Relaxed structures: I4/mmm Na2HgO2(110) on I-42d AgInS2(110)

3 cells of Na2HgO2(110) on 2 of AgInS2(110), with [1-11] along [1-11]; the film is strained by +1.8% and −3.0% in the plane and +0.5% along its normal. The learned potential PET-MAD placed the film on the substrate, for up to three pairs of terminations. DFT then relaxed up to 6 Å on each side of the interface, with the rest of the substrate held and the rest of the film rigid, and the same atoms of each slab alone.

The interface (22 Ag, 24 Hg, 22 In, 48 Na, 48 O and 44 S atoms), relaxed in r2SCAN+rVV10:
208
Lattice="6.9847 0 0 2.9049 13.3603 0 0 0 53.76" pbc="T T F"
S 2.33 0.765 6.502
S 7.275 7.445 6.502
S 4.901 4.124 7.016
S 2.861 10.804 7.016
In 5.379 6.461 7.513
In 3.339 13.141 7.513
Ag 2.694 2.942 7.552
Ag 7.639 9.622 7.552
Ag 3.2 0.148 8.777
Ag 8.145 6.828 8.777
S 5.764 0.765 9.028
In 5.97 3.222 9.034
S 3.724 7.445 9.028
In 3.93 9.902 9.034
S 1.252 4.226 9.143
S 6.197 10.906 9.143
S 2.403 0.873 11.125
In 2.472 3.355 11.112
S 4.822 4.103 11.064
Ag 4.97 6.637 11.131
S 7.348 7.553 11.125
In 7.417 10.035 11.112
S 2.782 10.783 11.064
Ag 2.93 13.317 11.131
S 1.37 4.209 13.146
S 6.314 10.889 13.146
In 3.492 0 13.188
S 5.831 0.801 13.231
Ag 5.965 3.34 13.188
In 1.452 6.68 13.188
S 3.791 7.481 13.231
Ag 3.925 10.02 13.188
S 2.339 0.801 15.223
S 7.284 7.481 15.223
In 0 0 15.266
Ag 2.472 3.34 15.266
S 4.862 4.209 15.308
In 4.945 6.68 15.266
Ag 7.417 10.02 15.266
S 2.822 10.889 15.308
Ag 3.492 0 17.344
S 5.882 0.869 17.301
In 5.965 3.34 17.344
Ag 1.452 6.68 17.344
S 3.842 7.549 17.301
In 3.925 10.02 17.344
S 1.319 4.141 17.386
S 6.264 10.821 17.386
Ag 0 0 19.421
In 2.472 3.34 19.421
S 4.811 4.141 19.379
Ag 4.945 6.68 19.421
In 7.417 10.02 19.421
S 2.772 10.821 19.379
S 2.39 0.869 19.464
S 7.334 7.549 19.464
In 3.492 0 21.499
S 5.831 0.801 21.542
Ag 5.965 3.34 21.499
S 1.37 4.209 21.457
In 1.452 6.68 21.499
S 3.791 7.481 21.542
Ag 3.925 10.02 21.499
S 6.314 10.889 21.457
S 7.195 7.668 23.395
Ag 2.516 3.15 23.488
In 4.947 6.652 23.543
S 2.372 0.654 23.641
S 4.848 4.197 23.592
In 9.87 13.359 23.591
Ag 7.405 10.257 23.701
S 2.901 10.884 23.661
Ag 8.247 6.799 25.442
S 1.315 4.232 25.483
S 3.76 7.588 25.506
S 5.687 0.858 25.552
In 6.01 3.312 25.6
In 4.142 10.033 25.638
S 6.452 10.879 25.988
Ag 3.186 0.141 26.166
Ag 5.404 6.648 27.038
Ag 3.198 13.181 27.221
In 2.505 3.678 27.56
S 4.918 4.205 27.615
In 7.811 9.596 27.685
S 3.029 10.736 27.722
S 7.624 7.171 27.835
S 2.06 1.326 28.064
O 2.252 4.472 29.545
O 7.511 9.665 29.795
Hg 7.381 3.869 30.094
Na 2.012 6.876 30.136
Hg 5.81 8.598 30.084
Na 4.52 5.326 30.329
Na 3.401 2.468 30.435
O 4.106 7.673 30.44
Na 3.036 9.949 30.449
Na 5.856 0.955 30.549
Na 7.632 11.715 30.58
O 2.847 12.268 30.622
Hg 4.72 12.935 30.57
O 3.677 0.259 30.71
O 5.62 3.275 30.703
O 8.45 6.921 32.508
Hg 6.594 6.215 32.672
O 2.837 2.623 32.795
O 4.754 5.515 32.846
Na 3.748 7.628 32.767
O 3.404 9.916 32.843
Hg 5.266 10.625 32.835
Na 3.935 0.386 32.936
Hg 1.016 1.827 32.859
Na 5.12 3.174 32.911
Na 2.561 4.872 32.944
Na 8.18 9.258 32.912
O 7.13 11.312 32.884
Na 9.403 12.091 32.904
O 6.185 1.048 32.962
O 3.513 0.337 35.252
Na 5.769 0.913 35.255
Na 3.222 2.633 35.254
O 5.479 3.21 35.255
Hg 7.307 4.004 35.256
O 2.153 4.79 35.252
Na 4.409 5.367 35.255
Na 1.862 7.086 35.254
O 4.119 7.663 35.255
Hg 5.947 8.457 35.256
O 7.778 9.244 35.252
Na 3.049 9.82 35.255
Na 7.487 11.54 35.254
O 2.759 12.117 35.255
Hg 4.587 12.911 35.256
Na 3.902 0.406 37.633
O 6.159 0.983 37.634
Hg 1.002 1.777 37.635
O 2.833 2.564 37.631
Na 5.089 3.14 37.634
Na 2.542 4.86 37.633
O 4.799 5.437 37.634
Hg 6.627 6.231 37.635
O 8.458 7.017 37.631
Na 3.729 7.593 37.634
Na 8.167 9.313 37.633
O 3.439 9.89 37.634
Hg 5.267 10.684 37.635
O 7.098 11.47 37.631
Na 9.354 12.047 37.634
O 3.513 0.337 40.009
Na 5.769 0.913 40.013
Na 3.222 2.633 40.012
O 5.479 3.21 40.013
Hg 7.307 4.004 40.014
O 2.153 4.79 40.009
Na 4.409 5.367 40.013
Na 1.862 7.086 40.012
O 4.119 7.663 40.013
Hg 5.947 8.457 40.014
O 7.778 9.244 40.009
Na 3.049 9.82 40.013
Na 7.487 11.54 40.012
O 2.759 12.117 40.013
Hg 4.587 12.911 40.014
Na 3.902 0.406 42.391
O 6.159 0.983 42.392
Hg 1.002 1.777 42.393
O 2.833 2.564 42.388
Na 5.089 3.14 42.392
Na 2.542 4.86 42.391
O 4.799 5.437 42.392
Hg 6.627 6.231 42.393
O 8.458 7.017 42.388
Na 3.729 7.593 42.392
Na 8.167 9.313 42.391
O 3.439 9.89 42.392
Hg 5.267 10.684 42.393
O 7.098 11.47 42.388
Na 9.354 12.047 42.392
O 3.531 0.275 44.768
Na 5.771 0.945 44.775
Na 3.214 2.603 44.773
O 5.454 3.273 44.77
Hg 7.305 4.001 44.776
O 2.171 4.729 44.768
Na 4.411 5.398 44.775
Na 1.854 7.056 44.773
O 4.094 7.726 44.77
Hg 5.945 8.454 44.776
O 7.796 9.182 44.768
Na 3.051 9.852 44.775
Na 7.479 11.51 44.773
O 2.734 12.18 44.77
Hg 4.586 12.908 44.776
Na 3.942 0.38 47.134
Na 5.039 3.17 47.133
Na 2.582 4.833 47.134
Na 3.679 7.624 47.133
Na 8.207 9.287 47.134
Na 9.304 12.077 47.133
O 6.136 1.063 47.187
Hg 0.997 1.777 47.248
O 2.844 2.484 47.184
O 4.776 5.517 47.187
Hg 6.622 6.23 47.248
O 8.469 6.938 47.184
O 3.416 9.97 47.187
Hg 5.262 10.684 47.248
O 7.109 11.391 47.184

The strained slab of I4/mmm Na2HgO2(110) alone (24 Hg, 48 Na and 48 O atoms), relaxed in r2SCAN+rVV10:
120
Lattice="6.9847 0 0 2.9049 13.3603 0 0 0 30.24" pbc="T T F"
Hg 7.316 4.007 6.726
Hg 5.956 8.46 6.726
Hg 4.596 12.914 6.726
O 3.534 0.266 6.761
Na 5.731 0.946 6.808
Na 3.277 2.614 6.806
O 5.474 3.294 6.761
O 2.173 4.719 6.761
Na 4.371 5.4 6.808
Na 1.917 7.067 6.806
O 4.114 7.748 6.761
O 7.798 9.173 6.76
Na 3.011 9.853 6.807
Na 7.542 11.521 6.807
O 2.754 12.201 6.761
Na 3.902 0.381 9.169
O 6.153 1.05 9.165
Hg 1.013 1.78 9.164
O 2.857 2.51 9.164
Na 5.108 3.178 9.171
Na 2.542 4.835 9.17
O 4.793 5.503 9.165
Hg 6.638 6.234 9.164
O 8.482 6.963 9.164
Na 3.748 7.632 9.171
Na 8.167 9.288 9.17
O 3.433 9.957 9.165
Hg 5.277 10.687 9.164
O 7.122 11.417 9.164
Na 9.373 12.085 9.171
O 3.524 0.343 11.55
O 2.164 4.796 11.55
O 7.788 9.25 11.55
Na 5.779 0.919 11.553
Na 3.233 2.639 11.552
O 5.489 3.216 11.554
Hg 7.317 4.01 11.554
Na 4.419 5.372 11.553
Na 1.872 7.092 11.552
O 4.13 7.669 11.554
Hg 5.957 8.463 11.554
Na 3.059 9.826 11.553
Na 7.497 11.546 11.552
O 2.77 12.123 11.554
Hg 4.597 12.917 11.554
Na 3.912 0.412 13.931
O 6.169 0.989 13.933
Hg 1.012 1.783 13.933
O 2.844 2.57 13.929
Na 5.099 3.146 13.932
Na 2.553 4.866 13.931
O 4.809 5.443 13.933
Hg 6.637 6.237 13.933
O 8.468 7.023 13.929
Na 3.739 7.599 13.932
Na 8.177 9.319 13.931
O 3.449 9.896 13.933
Hg 5.277 10.69 13.933
O 7.109 11.476 13.929
Na 9.364 12.053 13.932
O 3.524 0.343 16.308
Na 5.779 0.919 16.311
Na 3.233 2.639 16.31
O 5.489 3.216 16.311
Hg 7.317 4.01 16.312
O 2.164 4.796 16.308
Na 4.419 5.372 16.311
Na 1.872 7.092 16.31
O 4.13 7.669 16.311
Hg 5.957 8.463 16.312
O 7.788 9.25 16.308
Na 3.059 9.826 16.311
Na 7.497 11.546 16.31
O 2.77 12.123 16.311
Hg 4.597 12.917 16.312
Na 3.912 0.412 18.689
O 6.169 0.989 18.69
Hg 1.012 1.783 18.691
O 2.844 2.57 18.687
Na 5.099 3.146 18.69
Na 2.553 4.866 18.689
O 4.809 5.443 18.69
Hg 6.637 6.237 18.691
O 8.468 7.023 18.687
Na 3.739 7.599 18.69
Na 8.177 9.319 18.689
O 3.449 9.896 18.69
Hg 5.277 10.69 18.691
O 7.109 11.476 18.687
Na 9.364 12.053 18.69
O 3.542 0.281 21.066
Na 5.782 0.951 21.073
Na 3.224 2.609 21.071
O 5.464 3.279 21.068
Hg 7.316 4.007 21.074
O 2.182 4.735 21.066
Na 4.422 5.404 21.073
Na 1.864 7.062 21.071
O 4.104 7.732 21.068
Hg 5.956 8.46 21.074
O 7.806 9.188 21.066
Na 3.062 9.858 21.073
Na 7.489 11.516 21.071
O 2.744 12.186 21.068
Hg 4.596 12.914 21.074
Na 3.952 0.386 23.432
Na 5.05 3.176 23.431
Na 2.592 4.839 23.432
Na 3.69 7.63 23.431
Na 8.217 9.293 23.432
Na 9.315 12.083 23.431
O 6.146 1.069 23.485
Hg 1.008 1.783 23.547
O 2.855 2.49 23.482
O 4.786 5.523 23.485
Hg 6.632 6.236 23.547
O 8.48 6.944 23.482
O 3.426 9.976 23.485
Hg 5.272 10.69 23.547
O 7.12 11.397 23.482
